Relaxed point defects in K3SmSb2O6 (P-3m1)

Each is one defect in a periodic cell, named by the atoms that it adds and removes. Nearby atoms may have rearranged, and its site needn't be the most stable one. Unless it was free, the lattice is the bulk crystal's, which may come from another functional.

Sm in place of one K atom (K17O36Sb12Sm7, charge +2), relaxed in r2SCAN:
72
Lattice="9.1782 5.299 0 0 10.5981 0 0 0 14.2555" pbc="T T T"
Sb 3.103 1.792 1.128
Sb -0.001 7.016 1.127
Sb 6.071 7.092 1.126
O 7.712 6.144 1.684
O 0.001 8.908 1.691
O 1.465 11.441 1.692
O 2.939 3.39 2.203
O 4.772 6.149 2.203
O 1.467 6.358 2.199
O 6.24 8.69 2.203
O 4.408 11.448 2.2
O 7.712 11.657 2.204
K 6.073 3.507 2.483
K -0.001 3.585 2.484
K 3.101 8.809 2.483
Sm 9.177 5.299 3.486
Sm 3.058 5.3 3.555
Sm 6.12 10.598 3.556
K 3.124 1.804 4.61
K 0 6.99 4.61
K 6.052 7.105 4.611
O 0.001 1.862 4.738
O 7.565 4.368 4.738
O 1.61 9.67 4.741
O 1.448 4.392 4.935
O 4.651 4.36 4.933
O 3.076 7.15 4.932
O 4.525 9.66 4.932
O 7.729 9.688 4.934
O 6.098 12.447 4.934
Sb 0 3.481 5.83
Sb 6.162 3.559 5.83
Sb 3.014 8.859 5.83
K 0 0 7.119
K 3.06 5.301 7.119
K 6.118 10.597 7.119
Sb 3.01 1.738 8.411
Sb 6.17 7.036 8.411
Sb 0.001 7.124 8.411
O 3.082 3.453 9.296
O 1.45 6.207 9.298
O 4.652 6.24 9.299
O 6.1 8.749 9.299
O 4.529 11.539 9.297
O 7.73 11.503 9.296
O 1.617 0.934 9.52
O 7.564 6.231 9.516
O -0.001 8.732 9.52
K 6.049 3.492 9.626
K 0 3.615 9.627
K 3.132 8.79 9.627
Sm 3.06 5.299 10.677
Sm 6.12 10.598 10.677
Sm 0.002 0 10.764
K 3.106 1.792 11.761
K 0.001 7.014 11.761
K 6.077 7.089 11.761
O 1.468 4.237 12.029
O 4.774 4.452 12.032
O 2.936 7.208 12.031
O 7.71 9.537 12.033
O 4.405 9.751 12.03
O 6.243 12.508 12.029
O 7.714 4.457 12.559
O 9.177 6.99 12.561
O 1.467 9.754 12.566
Sb 6.074 3.506 13.108
Sb 0.001 3.588 13.109
Sb 3.11 8.804 13.11
K 3.06 5.3 14.246
K 6.119 10.599 14.245
Sm 0 0 14.253

Sb in place of one O atom (K18O35Sb13Sm6, charge +1), loosely relaxed in r2SCAN:
72
Lattice="9.1782 5.299 0 0 10.5981 0 0 0 14.2555" pbc="T T T"
Sb 2.977 1.839 1.144
Sb 0.014 7.014 1.169
Sb 6.079 7.034 1.209
O 0.004 8.741 2.049
O 1.548 0.949 2.085
O 6.096 8.738 2.124
O 4.437 11.541 2.064
O 7.692 11.536 2.116
O 2.975 3.441 2.228
O 1.42 6.221 2.248
O 4.648 6.201 2.235
O 7.556 6.256 2.182
K 3.059 8.804 2.435
K 0.007 3.463 2.5
K 6.11 3.546 2.471
Sm 6 10.648 3.355
Sm 9.174 15.86 3.447
Sm 3.061 5.298 3.561
K 0.226 7.51 4.469
K 3.152 12.215 4.504
K 6.132 7.026 4.615
O 1.728 9.683 4.798
O 7.529 14.899 4.828
O 4.634 9.586 4.879
O 6.03 12.369 4.894
O 0.136 1.624 4.973
O 4.576 4.279 4.963
O 3.056 7.117 4.97
O 1.149 4.37 5.053
Sb 8.289 10.186 5.571
Sb 3.125 8.844 5.849
Sb 6.101 14.059 5.851
Sb 0.611 2.858 6.34
K 3.072 5.368 7.186
K 9.121 15.615 7.171
K 5.794 10.675 7.345
Sb 6.095 7.109 8.341
Sb 3.087 12.359 8.381
Sb 9.154 12.439 8.373
O 1.554 0.925 9.206
O 7.582 6.252 9.232
O 3.004 3.471 9.274
O 1.398 6.183 9.286
O 4.655 6.238 9.301
O 6.09 8.773 9.333
O 7.661 11.569 9.264
O 4.455 11.54 9.479
O 9.157 14.046 9.475
K 6.122 3.557 9.687
K 3.038 8.858 9.693
K 9.142 8.925 9.704
Sm 3.034 5.32 10.684
Sm 9.165 5.358 10.692
Sm 6.132 10.629 10.743
K 3.04 1.802 11.74
K 6.101 7.086 11.714
K 9.167 12.399 11.731
O 1.466 4.405 12.112
O 4.627 4.384 12.079
O 7.535 4.466 12.089
O 3.02 7.184 12.056
O 9.176 7.201 12.087
O 4.541 9.67 12.132
O 7.738 9.718 12.112
O 1.62 9.76 12.086
O 6.149 12.487 12.12
Sb 6.102 3.587 13.043
Sb 3.041 8.855 13.035
Sb 0.009 3.566 13.062
K 3.044 5.331 14.219
K 9.151 5.321 14.184
K 6.12 10.613 14.184

Sb in place of one O atom (K18O35Sb13Sm6, charge +3), loosely relaxed in r2SCAN:
72
Lattice="9.1782 5.299 0 0 10.5981 0 0 0 14.2555" pbc="T T T"
Sb 3.054 1.929 1.189
Sb 0.05 7.095 1.186
Sb 6.137 7.19 1.235
O 0.073 8.87 1.993
O 1.641 1.011 2.115
O 7.61 6.3 2.098
O 2.944 3.54 2.25
O 1.527 6.336 2.203
O 4.544 11.707 2.168
O 4.734 6.305 2.254
O 6.242 8.832 2.279
O 7.831 11.62 2.299
K 6.216 3.697 2.404
K 3.094 8.937 2.4
K 0.054 3.624 2.459
Sm 0.028 0.129 3.418
Sm 6.054 10.772 3.415
Sm 3.166 5.407 3.527
K 0.448 7.737 4.27
K 6.144 7.099 4.622
K 3.211 12.345 4.552
O 9.007 7.327 4.825
O 7.623 14.946 4.799
O 4.686 4.185 4.853
O 3.067 7.235 4.942
O 4.692 9.678 4.911
O 1.771 9.917 4.856
O 6.378 12.275 5.25
O 1.191 4.595 5.356
Sb 3.151 8.955 5.85
Sb 8.482 10.77 5.811
Sb 6.218 14.146 5.878
Sb 0.454 2.992 6.341
K 9.129 15.702 7.107
K 3.22 5.289 7.161
K 5.715 10.489 7.408
Sb 6.045 7.019 8.365
Sb 9.026 12.129 8.409
Sb 3.009 12.27 8.376
O 0.018 8.612 9.029
O 1.354 5.96 9.137
O 1.429 0.91 9.172
O 7.507 6.097 9.219
O 3.025 3.378 9.267
O 4.583 6.175 9.311
O 7.502 11.502 9.324
O 6.081 8.66 9.392
O 4.328 11.367 9.468
K 2.99 8.727 9.646
K 9.07 8.703 9.741
K 6.01 14.066 9.654
Sm 9.103 15.837 10.637
Sm 3.011 5.191 10.7
Sm 5.988 10.485 10.822
K 6.031 6.982 11.739
K 2.975 12.303 11.752
K 9.08 12.257 11.787
O 2.925 7.077 12.012
O 9.09 7.075 12.003
O 1.554 9.621 11.959
O 7.537 14.84 11.983
O 1.401 4.292 12.077
O 4.615 4.33 12.063
O 7.686 9.643 12.127
O 6.028 12.372 12.138
O 4.469 9.555 12.218
Sb 2.913 8.734 13.01
Sb 9.133 8.73 13.026
Sb 6.08 14.091 13.013
K 9.15 5.3 14.136
K 3.041 5.319 14.202
K 6.117 10.597 14.221

Sb in place of one O atom (K18O35Sb13Sm6, charge +5), loosely relaxed in r2SCAN:
72
Lattice="9.1782 5.299 0 0 10.5981 0 0 0 14.2555" pbc="T T T"
Sb 3.073 12.24 1.138
Sb 6.255 6.998 1.186
Sb 0.068 6.838 1.264
O 2.858 3.283 2.129
O 4.849 6.02 2.125
O 0.021 8.585 2.113
O 1.737 11.25 2.121
O 4.628 11.582 2.14
O 7.704 6.197 2.175
O 1.562 6.081 2.257
O 6.189 8.624 2.251
K 6.305 14.034 2.309
K 0.063 3.39 2.388
K 3.049 8.64 2.362
O 7.847 11.329 2.357
Sm 3.312 5.109 3.343
Sm 0.082 10.4 3.422
Sm 6.024 10.497 3.37
K 3.056 12.046 4.42
K 6.156 6.882 4.541
K 0.22 7.068 4.508
O 4.718 3.652 4.723
O 0.321 1.969 4.81
O 1.633 9.435 4.832
O 4.54 9.456 4.822
O 3.138 6.8 4.862
O 7.569 14.786 4.866
O 6.772 11.858 5.51
Sb 3.07 8.519 5.736
Sb 6.208 13.913 5.899
O 0.25 4.765 6.121
Sb 0.405 2.791 6.498
Sb 7.505 10.39 6.744
K 4.658 10.57 7.234
K 9.025 15.639 7.151
K 3.077 5.44 7.284
Sb 0.267 7.365 8.245
Sb 6.113 7.213 8.29
O 7.832 11.398 8.394
Sb 2.887 2.098 8.468
O 6.108 9.078 8.921
O 1.54 0.901 9.099
O 4.663 6.475 9.34
O 7.62 6.51 9.263
O 4.449 11.966 9.34
O 2.688 3.734 9.376
O 8.84 14.078 9.377
O 1.417 6.462 9.451
K 6.079 3.773 9.642
K 3.042 8.911 9.724
K 9.152 9.007 9.773
Sm 6.078 10.753 10.63
Sm 9.134 5.45 10.712
Sm 3.052 5.515 10.825
K 6.129 7.176 11.746
K 2.996 1.986 11.795
K 0.051 7.252 11.817
O 4.548 9.833 11.914
O 7.713 9.808 11.889
O 6.298 12.596 11.892
O 0.071 2.009 12.032
O 4.64 4.408 12.024
O 1.63 9.796 11.982
O 7.533 4.62 12.084
O 1.436 4.573 12.16
O 3.125 7.315 12.194
Sb 6.136 3.615 12.957
Sb 9.11 8.986 12.988
Sb 3.111 9.067 12.994
K 6.197 10.685 14.105
K 3.097 5.306 14.197
K 0.047 10.602 14.169

Sb in place of one O atom (K18O35Sb13Sm6, charge +2, atomic moments summing to 0.6 μB), loosely relaxed in r2SCAN:
72
Lattice="9.1782 5.299 0 0 10.5981 0 0 0 14.2555" pbc="T T T"
Sb 3.014 1.865 1.17
Sb 0.032 7.041 1.176
Sb 6.098 7.109 1.222
O 0.045 8.787 2.027
O 1.596 0.978 2.126
O 7.574 6.252 2.12
O 4.494 11.626 2.132
O 2.948 3.489 2.216
O 1.446 6.251 2.248
O 6.187 8.771 2.222
O 7.737 11.574 2.181
O 4.678 6.257 2.25
K 6.148 3.604 2.437
K 3.069 8.848 2.435
K 0.019 3.52 2.476
Sm 9.176 5.32 3.424
Sm 6.029 10.705 3.395
Sm 3.104 5.341 3.54
K 0.273 7.606 4.389
K 3.21 12.271 4.527
K 6.143 7.036 4.619
O 7.552 14.911 4.801
O 4.605 4.211 4.896
O 9.033 7.1 4.889
O 4.641 9.605 4.88
O 1.719 9.797 4.852
O 3.013 7.158 4.965
O 6.18 12.314 5.067
O 1.179 4.383 5.174
Sb 8.439 10.366 5.691
Sb 3.122 8.884 5.854
Sb 6.14 14.095 5.863
Sb 0.554 2.807 6.339
K 3.127 5.333 7.175
K 9.092 15.591 7.165
K 5.752 10.589 7.359
Sb 6.082 7.077 8.354
Sb 3.067 12.325 8.382
Sb 9.11 12.325 8.371
O 1.47 0.973 9.163
O 1.347 6.045 9.219
O 7.523 6.13 9.228
O 7.573 11.559 9.232
O 3.069 3.436 9.276
O 4.595 6.268 9.294
O 0.044 8.684 9.36
O 6.151 8.728 9.365
O 4.374 11.414 9.477
K 6.084 3.545 9.672
K 3.034 8.818 9.684
K 9.11 8.857 9.719
Sm 3.024 5.286 10.686
Sm 9.151 5.32 10.675
Sm 6.088 10.583 10.768
K 3.027 1.78 11.748
K 6.078 7.052 11.725
K 9.141 12.369 11.741
O 2.918 7.161 12.03
O 9.088 7.172 12.036
O 1.639 9.783 12.047
O 1.481 4.319 12.1
O 4.66 4.435 12.065
O 7.761 9.765 12.114
O 6.057 12.464 12.104
O 7.578 14.95 12.062
O 4.558 9.579 12.16
Sb 6.097 3.565 13.026
Sb 3.004 8.821 13.024
Sb 9.171 8.824 13.04
K 3.046 5.336 14.206
K 9.165 5.33 14.162
K 6.132 10.622 14.201

Sb in place of one O atom (K18O35Sb13Sm6, charge +4, atomic moments summing to 0.5 μB), loosely relaxed in r2SCAN:
72
Lattice="9.1782 5.299 0 0 10.5981 0 0 0 14.2555" pbc="T T T"
Sb 0.078 6.938 1.217
Sb 6.209 7.046 1.181
Sb 3.045 12.346 1.151
O 4.803 6.097 2.144
O 7.662 6.22 2.133
O 0.022 8.678 2.078
O 1.706 11.355 2.114
O 4.593 11.636 2.132
O 2.861 3.363 2.193
O 1.551 6.175 2.242
O 6.196 8.679 2.243
O 7.818 11.425 2.26
K 6.292 14.126 2.349
K 0.039 3.493 2.429
K 3.045 8.731 2.392
Sm 6.03 10.578 3.33
Sm 3.271 5.216 3.398
Sm 0.061 10.516 3.427
K 0.225 7.314 4.43
K 3.153 12.067 4.463
K 6.214 6.962 4.584
O 0.056 1.925 4.812
O 4.729 3.807 4.76
O 1.688 9.58 4.793
O 3.148 6.945 4.88
O 4.6 9.571 4.862
O 7.589 14.854 4.866
O 6.747 11.974 5.337
O 0.107 4.928 5.408
Sb 3.093 8.67 5.756
Sb 6.232 13.974 5.897
Sb 0.77 3.127 6.108
Sb 7.58 10.43 6.395
K 9.072 5.288 7.163
K 3.226 5.385 7.252
K 4.913 10.387 7.503
Sb 0.357 7.387 8.141
O 8.005 11.322 8.075
Sb 6.085 7.161 8.396
Sb 2.984 1.911 8.473
O 2.726 3.613 9.297
O 7.612 6.408 9.291
O 5.964 8.873 9.332
O 1.584 11.444 9.258
O 8.83 14.007 9.33
O 4.686 6.236 9.361
O 1.46 6.428 9.361
O 4.478 11.84 9.537
K 6.068 3.657 9.682
K 9.117 8.902 9.702
K 3.031 8.832 9.821
Sm 9.119 5.365 10.715
Sm 3.033 5.371 10.772
Sm 5.963 10.633 10.848
K 0.005 7.134 11.748
K 2.933 1.874 11.801
K 6.108 7.094 11.759
O 1.538 9.623 12.047
O 7.686 9.703 11.99
O 6.354 12.514 12.038
O 0.068 1.919 12.057
O 4.577 4.27 12.054
O 1.395 4.519 12.135
O 7.471 4.588 12.093
O 3.167 7.217 12.145
O 4.44 9.841 12.197
Sb 6.109 3.576 13.01
Sb 9.125 8.894 13.016
Sb 2.99 8.889 13.091
K 3.065 5.284 14.193
K 0.002 10.596 14.175
K 6.213 10.664 14.198

Sb in place of one K atom (K17O36Sb13Sm6, charge +4), loosely relaxed in r2SCAN:
72
Lattice="9.1782 5.299 0 0 10.5981 0 0 0 14.2555" pbc="T T T"
K 6.121 10.595 -0.001
Sb 3.098 1.79 1.026
Sb 0 7.017 1.021
Sb 6.077 7.088 1.02
O 1.335 0.771 1.329
O 7.841 6.073 1.33
O 0.003 9.054 1.333
O 1.468 6.478 2.15
O 4.3 11.384 2.15
O 2.833 3.329 2.157
O 4.877 6.086 2.15
O 6.339 8.628 2.151
O 7.714 11.776 2.155
K 6.026 3.481 2.46
K 3.144 8.783 2.457
K 9.176 8.934 2.457
Sm 9.176 5.297 3.433
Sm 3.059 5.299 3.526
Sm 6.118 10.598 3.526
K 3.148 1.816 4.616
O 0.004 1.872 4.597
K 0 6.963 4.616
K 6.028 7.118 4.615
O 1.619 9.662 4.602
O 7.555 14.959 4.6
O 4.639 4.348 4.877
O 1.443 4.411 4.879
O 3.095 7.145 4.875
O 4.537 9.649 4.879
O 7.73 9.701 4.875
O 6.082 12.441 4.879
Sb -0.001 3.465 5.748
Sb 3 8.865 5.75
Sb 6.176 3.566 5.75
K 3.058 5.299 7.126
K 0.001 10.594 7.131
K 6.118 10.595 7.127
Sb 6.178 7.029 8.504
Sb 0 7.132 8.5
Sb 3.002 12.33 8.501
O 3.092 3.453 9.375
O 1.445 6.195 9.378
O 4.641 6.246 9.376
O 6.086 8.75 9.377
O 4.537 11.547 9.378
O 7.734 11.486 9.371
K -0.001 3.634 9.636
O 7.561 6.229 9.647
K 3.15 8.776 9.636
O 1.619 11.531 9.645
O 9.172 14.026 9.649
K 6.03 14.078 9.635
Sm 3.058 5.297 10.726
Sm 6.12 10.596 10.725
Sm 0.002 10.597 10.823
K 0.002 6.96 11.794
K 6.035 7.113 11.793
K 3.148 12.414 11.792
O 1.463 4.123 12.099
O 4.876 4.507 12.103
O 2.837 7.267 12.101
O 7.71 9.417 12.103
O 4.301 9.807 12.099
O 6.345 12.566 12.096
O 9.176 6.843 12.917
O 1.34 9.821 12.918
O 7.84 15.122 12.919
Sb -0.001 3.579 13.233
Sb 3.103 8.806 13.234
Sb 6.077 14.103 13.23
K 3.057 5.297 14.253
Sb -0.001 10.595 14.251

Sb in place of one K atom (K17O36Sb13Sm6, charge +3, atomic moments summing to 0.9 μB), relaxed in r2SCAN:
72
Lattice="9.1782 5.299 0 0 10.5981 0 0 0 14.2555" pbc="T T T"
Sb 9.176 5.299 0.003
Sb 3.102 1.791 1.069
Sb 0 7.014 1.069
Sb 6.073 7.09 1.064
O 1.395 0.805 1.498
O 7.786 6.104 1.478
O 9.172 14.284 1.496
O 2.881 3.354 2.185
O 4.835 6.11 2.178
O 1.47 6.425 2.177
O 6.299 8.652 2.178
O 4.349 11.413 2.178
O 7.714 11.718 2.182
K -0.001 3.608 2.464
K 3.121 8.797 2.461
K 6.052 14.09 2.464
Sm 0 -0.001 3.448
Sm 3.059 5.298 3.537
Sm 6.119 10.596 3.537
K 0.001 6.967 4.618
K 6.034 7.114 4.617
K 3.144 12.412 4.62
O 0.005 1.867 4.654
O 7.56 4.366 4.655
O 1.616 9.663 4.655
O 1.446 4.404 4.906
O 4.643 4.351 4.905
O 3.089 7.146 4.902
O 4.532 9.653 4.904
O 7.729 9.694 4.904
O 6.092 12.442 4.905
Sb 0 3.468 5.782
Sb 6.173 3.563 5.782
Sb 3.004 8.863 5.782
K 3.058 5.301 7.127
K 9.177 5.298 7.141
K 6.116 10.594 7.127
Sb 6.171 7.034 8.467
Sb 0 7.127 8.469
Sb 3.004 12.331 8.469
O 3.088 3.453 9.342
O 4.642 6.245 9.346
O 6.093 8.751 9.347
O 7.728 11.495 9.342
O 1.446 6.203 9.356
O 4.528 11.539 9.354
O 1.609 0.937 9.59
K 6.035 3.484 9.634
O 7.56 6.229 9.589
K 3.142 8.781 9.64
K 9.177 8.927 9.635
O 9.17 14.033 9.591
Sm 3.06 5.295 10.716
Sm 6.12 10.596 10.717
Sm 9.177 5.299 10.807
K 0.002 6.991 11.788
K 6.051 7.103 11.787
K 3.124 12.397 11.788
O 1.467 4.168 12.07
O 4.829 4.48 12.073
O 2.891 7.232 12.08
O 7.712 9.475 12.075
O 4.358 9.773 12.079
O 6.3 12.54 12.069
O 1.402 9.786 12.731
O 7.779 4.497 12.767
O 9.169 6.91 12.763
Sb 0.001 3.583 13.185
Sb 3.1 8.806 13.184
Sb 6.073 14.102 13.183
K 3.059 5.295 14.252
K 6.118 10.597 14.252

Sb in place of one Sm atom (K18O36Sb13Sm5, charge +2), relaxed in r2SCAN:
72
Lattice="9.1782 5.299 0 0 10.5981 0 0 0 14.2555" pbc="T T T"
Sb 6.272 6.973 1.341
Sb -0.001 7.238 1.341
Sb 2.904 12.272 1.34
O 2.96 3.386 2.226
O 4.758 6.173 2.227
O 1.451 6.338 2.236
O 6.208 8.685 2.226
O 4.416 11.474 2.233
O 7.727 11.631 2.231
O 1.414 0.816 2.385
O 7.757 6.12 2.397
O 9.168 14.262 2.377
K -0.001 3.587 2.452
K 3.113 8.796 2.453
K 6.069 14.095 2.452
Sm 3.06 5.294 3.564
Sb 0 10.592 3.564
Sm 6.117 10.593 3.565
O 0.006 1.627 4.747
K 6.062 7.093 4.677
O 1.424 9.769 4.728
K 9.177 12.3 4.677
K 3.11 12.389 4.676
O 7.77 15.064 4.744
O 1.453 4.258 4.902
O 4.767 4.424 4.895
O 2.97 7.203 4.904
O 7.729 9.555 4.895
O 4.42 9.716 4.902
O 6.209 12.503 4.904
Sb 0 3.35 5.787
Sb 2.905 8.916 5.787
Sb 6.273 14.216 5.788
K 3.059 5.296 7.165
K 6.118 10.595 7.165
K 9.177 15.894 7.195
Sb 6.117 7.064 8.351
Sb 3.06 12.362 8.352
Sb 9.177 12.361 8.353
O 1.599 0.923 9.295
O 3.06 3.453 9.288
O 1.462 6.219 9.289
O 4.653 6.221 9.287
O 7.576 6.222 9.298
O 6.115 8.753 9.287
O 4.521 11.518 9.29
O 7.715 11.516 9.29
O 9.176 14.047 9.295
K -0.001 3.529 9.663
K 3.057 8.831 9.663
K 6.12 14.13 9.663
Sm 3.059 5.297 10.692
Sm 6.117 10.595 10.693
Sm 9.177 15.895 10.692
K -0.001 7.066 11.723
K 6.119 7.063 11.723
K 3.057 12.362 11.722
O 0.001 1.846 12.089
O 1.462 4.377 12.097
O 4.655 4.375 12.095
O 3.061 7.14 12.098
O 1.6 9.671 12.086
O 4.523 9.672 12.099
O 7.715 9.674 12.096
O 6.116 12.439 12.096
O 7.578 14.97 12.09
Sb -0.001 3.531 13.033
Sb 3.058 8.829 13.033
Sb 6.117 14.128 13.032
K 3.058 5.296 14.22
K 6.117 10.596 14.22
K 9.177 15.895 14.189

Sb in place of one Sm atom (K18O36Sb13Sm5, charge +1, atomic moments summing to 0.8 μB), relaxed in r2SCAN:
72
Lattice="9.1782 5.299 0 0 10.5981 0 0 0 14.2555" pbc="T T T"
Sb 6.208 7.01 1.293
Sb 2.967 12.309 1.292
Sb 9.177 12.466 1.292
O 2.997 3.411 2.206
O 4.718 6.19 2.209
O 1.455 6.294 2.212
O 6.171 8.711 2.207
O 4.456 11.49 2.211
O 7.721 11.588 2.209
O 1.481 0.857 2.297
O 7.689 6.158 2.306
O 9.17 14.182 2.293
K 0 3.529 2.49
K 3.06 8.829 2.489
K 6.121 14.129 2.488
Sm 3.058 5.294 3.565
Sb 0 10.594 3.564
Sm 6.118 10.595 3.565
K 0 7.066 4.639
K 6.117 7.064 4.64
K 3.057 12.362 4.64
O 0.006 1.708 4.833
O 1.489 9.734 4.822
O 7.698 15.03 4.832
O 1.456 4.302 4.922
O 4.725 4.405 4.918
O 3.005 7.179 4.922
O 7.724 9.599 4.918
O 4.459 9.699 4.921
O 6.177 12.479 4.922
Sb 0 3.423 5.837
Sb 2.969 8.88 5.835
Sb 6.21 14.18 5.837
K 3.06 5.293 7.142
K 6.119 10.594 7.142
K 0.001 10.592 7.151
Sb 0 7.061 8.349
Sb 6.118 7.062 8.349
Sb 3.059 12.361 8.349
O 3.06 3.449 9.295
O 1.46 6.219 9.294
O 4.657 6.22 9.296
O 7.576 6.221 9.3
O -0.001 8.745 9.3
O 6.117 8.748 9.295
O 1.602 11.52 9.3
O 4.52 11.518 9.294
O 7.718 11.517 9.296
K -0.001 3.528 9.657
K 3.058 8.83 9.657
K 6.12 14.13 9.657
Sm 3.058 5.295 10.692
Sm 6.118 10.595 10.693
Sm 9.177 15.894 10.692
K -0.001 7.066 11.729
K 6.119 7.063 11.729
K 3.057 12.361 11.728
O -0.001 1.847 12.084
O 1.458 4.375 12.09
O 4.657 4.373 12.091
O 3.059 7.142 12.089
O 1.601 9.671 12.085
O 4.519 9.671 12.09
O 7.717 9.673 12.092
O 6.116 12.441 12.09
O 7.575 14.969 12.085
Sb 3.058 8.828 13.034
Sb 9.177 8.829 13.035
Sb 6.117 14.127 13.035
K 3.057 5.295 14.243
K 9.176 5.297 14.233
K 6.117 10.596 14.243

One interstitial O atom (K36O73Sb24Sm12, charge -2), relaxed in r2SCAN:
145
Lattice="12.2376 0 -7.1278 -6.1188 10.5981 -7.1278 6.1188 10.5981 7.1278" pbc="T T T"
O 4.499 11.497 -12.065
O 6.089 8.732 -12.049
O 7.694 11.51 -11.868
Sm 6.118 10.614 -10.655
Sm 9.156 15.854 -10.714
K 6.098 7.087 -9.651
K 9.133 12.349 -9.69
K 3.003 12.424 -9.659
O 9.173 7.137 -9.301
O 1.567 9.648 -9.299
O 7.557 14.992 -9.266
O 7.683 9.626 -9.221
O 4.475 9.657 -9.236
O 6.064 12.452 -9.225
Sb 3.007 8.815 -8.315
Sb 9.173 8.802 -8.313
Sb 6.086 14.159 -8.322
K 3.05 5.296 -7.115
K 9.202 5.293 -7.145
K 6.079 10.605 -7.116
K -6.02 10.651 -7.067
K -0.12 10.78 -7.128
O -1.53 13.247 -7.123
K 9.163 15.901 -7.142
Sb -3.076 12.36 -5.957
Sb 9.194 1.737 -5.936
Sb 0.001 7.069 -5.915
Sb 6.108 7.095 -5.947
Sb 12.274 7.082 -5.946
Sb 3.036 12.356 -5.909
Sb 9.163 12.363 -5.907
Sb 6.104 17.667 -5.913
Sb 12.218 17.668 -5.9
O 7.722 0.906 -4.993
O 9.217 3.445 -5.035
O 3.051 3.456 -4.958
O -1.46 6.22 -4.967
O 1.457 6.225 -4.96
O 4.655 6.245 -4.993
O 10.806 6.241 -5.024
O 13.712 6.247 -4.961
O 7.602 6.274 -5.043
O 6.108 8.761 -4.96
O 12.25 8.762 -4.969
O 10.627 11.529 -4.952
O 13.839 11.53 -4.959
O 3.068 14.037 -4.95
O 9.162 14.045 -4.95
O 4.645 16.817 -4.97
O 7.557 16.817 -4.951
O 10.764 16.807 -4.953
O 13.677 16.814 -4.957
O 1.455 16.859 -4.952
O 6.106 19.346 -4.956
O -0.003 8.741 -4.949
O -1.7 11.449 -4.877
O 1.585 11.522 -4.939
O 4.492 11.519 -4.932
O 7.709 11.524 -4.945
O -3.165 14.006 -4.875
K -0.149 14.054 -4.762
K 6.148 3.548 -4.571
K 12.281 3.47 -4.6
K 3.017 8.832 -4.591
K 9.176 8.811 -4.614
K -3.096 8.92 -4.581
K 6.077 14.132 -4.599
K 12.228 14.138 -4.608
K 9.171 19.458 -4.568
Sm -3.055 5.311 -3.573
Sm 9.164 5.283 -3.608
Sm -0.058 10.602 -3.584
Sm 6.097 10.586 -3.559
Sm 12.242 10.595 -3.571
Sm 3.029 15.895 -3.588
Sm 9.156 15.901 -3.561
Sm 6.124 0.044 -3.544
Sm 3.103 5.293 -3.547
K 6.142 6.977 -2.552
K 12.224 7.038 -2.564
K 0.028 7.062 -2.542
K 3.01 12.357 -2.545
K 9.162 12.357 -2.527
K 15.322 12.363 -2.534
K -0.026 17.651 -2.54
K 6.088 17.696 -2.537
K 3.201 1.851 -2.367
O 7.581 4.393 -2.399
O 6.216 1.889 -2.252
O 4.737 4.435 -2.254
O -1.45 4.379 -2.199
O 1.457 4.377 -2.193
O 10.779 4.399 -2.192
O 15.293 7.15 -2.176
O 3.054 7.154 -2.182
O 9.192 7.166 -2.214
O 1.589 9.671 -2.173
O 4.506 9.677 -2.163
O 7.722 9.682 -2.177
O 10.635 9.689 -2.179
O 13.84 9.679 -2.181
O -0.007 12.443 -2.178
O 6.108 12.445 -2.169
O 12.237 12.451 -2.184
O -1.469 14.981 -2.171
O 1.454 14.977 -2.176
O 4.647 14.971 -2.182
O 7.562 14.964 -2.171
O 10.772 14.967 -2.181
O 13.689 14.971 -2.189
O 3.07 17.744 -2.186
O 9.151 17.733 -2.164
O 4.502 20.276 -2.191
O -1.608 9.65 -2.135
Sb 0.006 3.542 -1.223
Sb 6.123 3.538 -1.177
Sb 3.044 8.826 -1.216
Sb 9.18 8.828 -1.234
Sb 15.294 8.83 -1.22
Sb -0.009 14.13 -1.238
Sb 6.098 14.13 -1.22
Sb 12.236 14.133 -1.226
Sb 3.059 19.428 -1.22
K 9.063 5.25 -0.065
K 3.167 5.115 -0.002
K -0.004 10.602 -0.017
K 6.114 10.589 0.009
K 12.234 10.596 0.01
K 3.05 15.91 -0.013
Sb 6.102 7.07 1.216
Sb 3.064 12.365 1.217
Sb 9.174 12.365 1.234
O 4.657 6.226 2.187
O 6.097 8.755 2.179
O 4.517 11.528 2.178
O 7.712 11.518 2.173
O 10.634 11.518 2.169
O 3.053 14.052 2.164
K 3.075 8.797 2.532
K 9.183 8.849 2.535
K 6.155 14.139 2.539
Sm 6.133 10.602 3.584
O 7.704 9.637 4.949
O 6.093 12.459 4.945
O 4.515 9.68 4.963
